Relaxed structures from a DFT study of Ge at the Σ5 (001) twist grain boundary in bcc Mo

They can include metastable forms and reference structures, such as a clean host or a free molecule. Learned potentials proposed many of the starting structures, and made any amorphous part.

A slab (GeMo163), relaxed in r2SCAN with the first 32 atoms held:
164
Lattice="9.9636 0 0 0 9.9636 0 0 0 38.3" pbc="T T F"
Mo 6.091 0.108 15.738
Mo 8.925 0.887 15.743
Mo 5.013 2.987 15.703
Mo 1.109 5.09 15.738
Mo 3.943 5.869 15.743
Mo 0.031 7.969 15.703
Mo 1.841 2.189 15.95
Mo 8.189 3.787 15.952
Mo 6.823 7.171 15.95
Mo 3.207 8.769 15.952
Mo 3.747 1.057 17.239
Mo 6.282 4.921 17.241
Mo 8.729 6.039 17.239
Mo 1.3 9.903 17.241
Mo 6.525 2.136 17.725
Mo 3.495 3.86 17.706
Mo 1.543 7.118 17.725
Mo 8.477 8.842 17.706
Mo 9.441 1.721 18.032
Mo 0.591 4.265 18.031
Mo 4.458 6.703 18.032
Mo 5.572 9.247 18.031
Mo 1.653 2.368 19.405
Mo 8.374 3.621 19.4
Mo 6.635 7.35 19.405
Mo 3.392 8.603 19.4
Mo 7.506 0.505 19.589
Mo 4.61 1.551 19.585
Mo 5.417 4.436 19.588
Mo 2.524 5.487 19.589
Mo 9.592 6.533 19.585
Mo 0.435 9.418 19.588
Mo 8.779 1.109 6.5
Mo 2.244 1.885 6.504
Mo 4.792 3.1 6.502
Mo 8.226 3.881 6.504
Mo 0.805 5.091 6.501
Mo 4.242 5.868 6.501
Mo 6.785 7.079 6.505
Mo 0.255 7.859 6.502
Mo 2.803 9.074 6.504
Mo 6.232 9.85 6.5
Mo 1.016 0.008 7.944
Mo 4.031 0.988 7.944
Mo 6.992 1.999 7.941
Mo 0.047 2.98 7.94
Mo 3.007 3.991 7.943
Mo 6.024 4.974 7.946
Mo 8.986 5.984 7.946
Mo 2.04 6.968 7.943
Mo 5 7.979 7.94
Mo 8.018 8.96 7.941
Mo 6.013 0.001 9.538
Mo 8.998 0.994 9.538
Mo 5.011 2.988 9.535
Mo 8.006 3.983 9.549
Mo 1.025 4.986 9.538
Mo 4.022 5.973 9.538
Mo 7.005 6.976 9.549
Mo 0.037 7.971 9.535
Mo 2.027 1.992 9.55
Mo 3.02 8.967 9.55
Mo 4.014 0.996 11.111
Mo 7.004 1.995 11.098
Mo 0.034 2.988 11.098
Mo 3.023 3.982 11.099
Mo 6.017 4.98 11.109
Mo 8.995 5.979 11.109
Mo 2.025 6.977 11.099
Mo 5.014 7.971 11.098
Mo 8.007 8.964 11.098
Mo 1.033 9.962 11.111
Mo 6.012 0.007 12.674
Mo 8.999 0.988 12.675
Mo 2.017 1.996 12.721
Mo 5.013 2.99 12.665
Mo 8.016 3.981 12.721
Mo 1.025 4.992 12.673
Mo 4.022 5.967 12.674
Mo 6.996 6.978 12.721
Mo 0.034 7.969 12.665
Mo 3.031 8.962 12.721
Mo 7.006 2.013 14.229
Mo 0.033 2.987 14.222
Mo 3.025 3.965 14.23
Mo 2.024 6.994 14.23
Mo 5.016 7.972 14.222
Mo 8.007 8.947 14.229
Mo 1.072 0.006 14.261
Mo 3.976 0.988 14.26
Mo 6.051 4.991 14.26
Mo 8.961 5.968 14.259
Mo 2.522 0.501 21.05
Mo 9.5 1.532 21.056
Mo 6.527 2.491 21.065
Mo 3.501 3.495 21.065
Mo 0.529 4.451 21.052
Mo 7.505 5.483 21.054
Mo 4.518 6.517 21.053
Mo 1.544 7.473 21.071
Mo 8.482 8.475 21.063
Mo 5.509 9.435 21.056
Mo 1.529 2.484 22.622
Mo 8.501 3.5 22.618
Mo 6.511 7.465 22.621
Mo 3.517 8.48 22.622
Mo 7.506 0.501 22.654
Mo 4.519 1.496 22.655
Mo 5.509 4.484 22.654
Mo 2.523 5.483 22.658
Mo 9.504 6.48 22.658
Mo 0.529 9.466 22.658
Mo 2.521 0.496 24.196
Mo 9.497 1.496 24.198
Mo 6.513 2.492 24.193
Mo 3.52 3.489 24.204
Mo 0.533 4.484 24.195
Mo 7.507 5.478 24.199
Mo 4.516 6.484 24.197
Mo 1.53 7.474 24.221
Mo 8.501 8.466 24.203
Mo 5.511 9.466 24.199
Mo 7.512 0.502 25.799
Mo 4.524 1.488 25.798
Mo 1.53 2.49 25.785
Mo 8.498 3.493 25.791
Mo 5.506 4.48 25.798
Mo 2.519 5.484 25.802
Mo 9.508 6.481 25.802
Mo 6.512 7.472 25.785
Mo 3.515 8.463 25.795
Mo 0.535 9.462 25.802
Mo 2.526 0.491 27.337
Mo 9.487 1.5 27.333
Mo 6.511 2.49 27.313
Mo 3.533 3.479 27.337
Mo 0.529 4.489 27.334
Mo 7.5 5.467 27.337
Mo 4.513 6.473 27.336
Mo 8.508 8.469 27.338
Mo 5.52 9.476 27.334
Mo 1.53 7.471 27.394
Mo 1.529 2.487 28.904
Mo 6.51 7.469 28.905
Mo 7.484 0.491 28.988
Mo 4.512 1.514 28.99
Mo 8.509 3.465 28.987
Mo 5.536 4.486 28.988
Mo 2.525 5.431 28.957
Mo 9.453 6.476 28.958
Mo 3.569 8.466 28.958
Mo 0.532 9.511 28.958
Mo 6.516 2.487 30.33
Mo 2.504 0.577 30.425
Mo 9.595 1.536 30.413
Mo 3.425 3.442 30.417
Mo 0.553 4.4 30.422
Mo 7.465 5.574 30.416
Mo 4.599 6.493 30.424
Ge 1.53 7.472 30.385
Mo 8.42 8.446 30.427
Mo 5.555 9.367 30.413
Mo 1.529 2.489 31.787
Mo 6.511 7.471 31.789
